Relaxed crystal structures

DyBi3O6 (R-3), relaxed in r2SCAN:
{"group": "R-3", "cell": {"a": 10.376, "c": 11.121}, "sites": [["Dy", "3a", 0, 0, 0], ["Dy", "3b", 0, 0, 0.5], ["Bi", "18f", 0.0496, 0.2563, 0.2076], ["O", "18f", 0.0214, 0.1742, 0.8651], ["O", "18f", 0.0513, 0.2041, 0.3915]]}

Sm3AlO6 (R-3), relaxed in r2SCAN:
{"group": "R-3", "cell": {"a": 9.485, "c": 10.761}, "sites": [["Sm", "18f", 0.0413, 0.2681, 0.2017], ["Al", "3a", 0, 0, 0], ["Al", "3b", 0, 0, 0.5], ["O", "18f", 0.027, 0.1787, 0.8938], ["O", "18f", 0.0288, 0.1924, 0.4042]]}

Sm3ScO6 (R-3), relaxed in r2SCAN:
{"group": "R-3", "cell": {"a": 9.679, "c": 11.145}, "sites": [["Sm", "18f", 0.0408, 0.267, 0.2052], ["Sc", "3a", 0, 0, 0], ["Sc", "3b", 0, 0, 0.5], ["O", "18f", 0.0277, 0.1838, 0.8826], ["O", "18f", 0.0281, 0.2063, 0.4045]]}
